Relaxed point defects in In2SCl4 (P-1)

Each is one defect in a periodic cell, named by the atoms that it adds and removes. Nearby atoms may have rearranged, and its site needn't be the most stable one. Unless it was free, the lattice is the bulk crystal's, which may come from another functional.

Cd in place of one In atom (CdCl32In15S8, charge -1), relaxed in r2SCAN+rVV10:
56
Lattice="-2.1709 -0.0157 -11.8374 -5.3196 9.2084 5.921 5.5034 9.3207 -5.9213" pbc="T T T"
Cl -0.029 3.672 -13.325
Cl 3.491 9.432 -13.301
Cl 0.068 11.123 -13.348
S 0.163 14.874 -13.306
Cl 0.147 7.28 -13.239
In 1.054 12.947 -11.924
In 1.248 5.618 -11.796
In -1.885 14.832 -11.804
In -1.972 11.033 -11.735
Cl -1.078 1.925 -10.512
Cl 2.284 11.263 -10.484
Cl -0.932 5.469 -10.372
S -0.984 12.924 -10.416
Cl -0.858 16.677 -10.378
Cl 2.329 7.427 -10.35
Cl -1.101 9.189 -10.346
Cl -2.184 3.678 -7.378
S 1.159 5.624 -7.361
Cl -5.174 9.344 -7.407
Cl 1.315 9.406 -7.383
Cl -2.128 11.071 -7.417
Cl 1.14 12.954 -7.382
S -1.996 14.835 -7.376
Cl -2.093 7.268 -7.289
In -4.33 7.394 -6.042
In 2.165 7.463 -6.008
In -1.099 12.916 -6.008
In -0.983 16.663 -6.021
In -0.883 5.584 -5.85
In -0.995 1.821 -5.824
In -4.177 11.076 -5.848
In 2.34 11.149 -5.842
Cl 0.109 11.221 -4.574
S 0.014 3.663 -4.473
Cl -3.152 5.538 -4.482
Cl -3.318 9.102 -4.485
Cl 3.168 9.175 -4.459
S -3.138 12.892 -4.498
Cl 0.196 14.819 -4.473
Cl 0.124 7.42 -4.429
Cl -1.127 1.815 -1.473
S -1.054 5.544 -1.46
Cl -0.877 9.517 -1.497
Cl -4.287 11.072 -1.49
Cl -1.018 13.003 -1.461
Cl -4.276 7.254 -1.356
Cl -0.927 16.577 -1.359
In -0.119 3.715 -0.053
Cd -0.009 7.463 -0.128
In -3.256 12.906 -0.064
In -2.99 5.609 0.118
Cl -2.046 11.254 1.379
S -2.156 3.622 1.476
Cl -5.474 9.08 1.46
Cl -1.962 14.827 1.452
Cl -2.121 7.414 1.556

Cd in place of one In atom (CdCl32In15S8, charge +1), loosely relaxed in r2SCAN+rVV10:
56
Lattice="-2.1709 -0.0157 -11.8374 -5.3196 9.2084 5.921 5.5034 9.3207 -5.9213" pbc="T T T"
Cl 3.286 9.591 -13.34
Cl -0.036 11.045 -13.306
S 0.164 14.842 -13.298
Cl -0.146 7.093 -13.157
Cl 0.078 3.56 -13.145
Cd -1.873 2.24 -12.115
In 1.008 12.907 -11.92
In -1.889 14.805 -11.797
In -2.036 11.014 -11.687
In 1.182 5.515 -11.633
In -2.124 7.264 -11.623
Cl 2.244 11.265 -10.495
S -1.009 12.902 -10.382
Cl -0.872 16.672 -10.398
Cl 2.17 7.49 -10.335
Cl -0.924 5.558 -10.188
Cl -1.169 9.13 -10.236
Cl 1.112 13.233 -7.476
Cl -2.215 3.715 -7.388
S 1.195 5.652 -7.359
Cl 1.145 9.434 -7.411
Cl -2.116 7.272 -7.309
Cl -5.071 9.384 -7.273
Cl -1.963 11.097 -7.311
S -2.142 14.878 -7.334
In 2.356 11.275 -6.206
In 2.198 7.542 -6.054
In -1.297 16.842 -6.107
In -4.303 7.323 -5.975
In -1.074 13.035 -5.969
In -0.848 5.651 -5.867
In -1.025 1.927 -5.848
In -3.871 10.974 -5.628
Cl 3.287 9.429 -4.686
Cl 0.441 11.543 -4.581
Cl -3.112 5.517 -4.45
Cl 0.261 14.995 -4.536
S -0.003 3.732 -4.447
Cl 0.204 7.486 -4.431
Cl -3.051 8.943 -4.44
S -2.99 12.905 -4.342
Cl -5.97 10.819 -4.198
Cl -1.301 1.514 -1.965
Cl -4.565 7.577 -1.642
Cl -4.261 11.102 -1.407
Cl -1.017 12.878 -1.428
Cl -0.916 16.52 -1.414
Cl -0.877 9.136 -1.282
S -1.258 5.149 -0.933
In -3.386 6.117 -0.181
In -3.254 12.964 -0.002
S -1.548 3.838 0.699
Cl -5.533 9.071 1.319
Cl -2.063 11.245 1.428
Cl -2.159 7.433 1.541
Cl -1.947 14.909 1.458

Cd in place of one In atom (CdCl32In15S8, atomic moments summing to 0.7 μB), relaxed in r2SCAN+rVV10:
56
Lattice="-2.1709 -0.0157 -11.8374 -5.3196 9.2084 5.921 5.5034 9.3207 -5.9213" pbc="T T T"
Cl 0.041 11.137 -13.367
Cl 0.096 3.692 -13.326
Cl 3.464 9.454 -13.317
S 0.17 14.865 -13.305
Cl 0.031 7.284 -13.213
In 1.055 12.95 -11.904
In 1.263 5.593 -11.763
In -1.995 11.075 -11.766
In -1.879 14.839 -11.792
Cl 2.264 11.251 -10.494
Cl -0.995 1.863 -10.441
Cl -0.929 5.619 -10.354
Cl 2.276 7.464 -10.361
Cl -1.131 9.153 -10.372
S -0.992 12.915 -10.404
Cl -0.85 16.668 -10.368
Cl -2.192 3.678 -7.383
S 1.163 5.613 -7.356
Cl -5.147 9.34 -7.396
Cl 1.222 9.363 -7.366
Cl -2.095 11.064 -7.383
Cl 1.132 13.02 -7.4
S -2.019 14.854 -7.37
Cl -2.095 7.266 -7.284
In -4.324 7.39 -6.028
In 2.159 7.453 -5.994
In -1.115 12.929 -5.996
In -1.04 16.705 -6.027
In -0.886 5.572 -5.86
In 2.346 11.123 -5.933
In -1.005 1.828 -5.828
In -4.145 11.051 -5.802
Cl 0.186 11.299 -4.563
S 0.003 3.656 -4.461
Cl -3.141 5.527 -4.465
Cl -3.274 9.075 -4.468
Cl 3.158 9.201 -4.476
S -3.115 12.893 -4.454
Cl 0.178 14.871 -4.456
Cl 0.124 7.378 -4.389
Cl -1.214 1.73 -1.557
Cl -4.285 11.067 -1.477
Cl -1.016 12.941 -1.464
S -1.057 5.53 -1.366
Cl -4.309 7.304 -1.399
Cl -0.825 9.335 -1.449
Cl -0.937 16.548 -1.356
Cd 0.026 3.539 -0.13
In 0.036 7.396 -0.036
In -3.269 12.9 -0.05
In -3.152 5.651 0.057
S -2.14 3.717 1.334
Cl -5.482 9.072 1.444
Cl -2.042 11.204 1.352
Cl -2.049 7.431 1.48
Cl -1.956 14.811 1.459
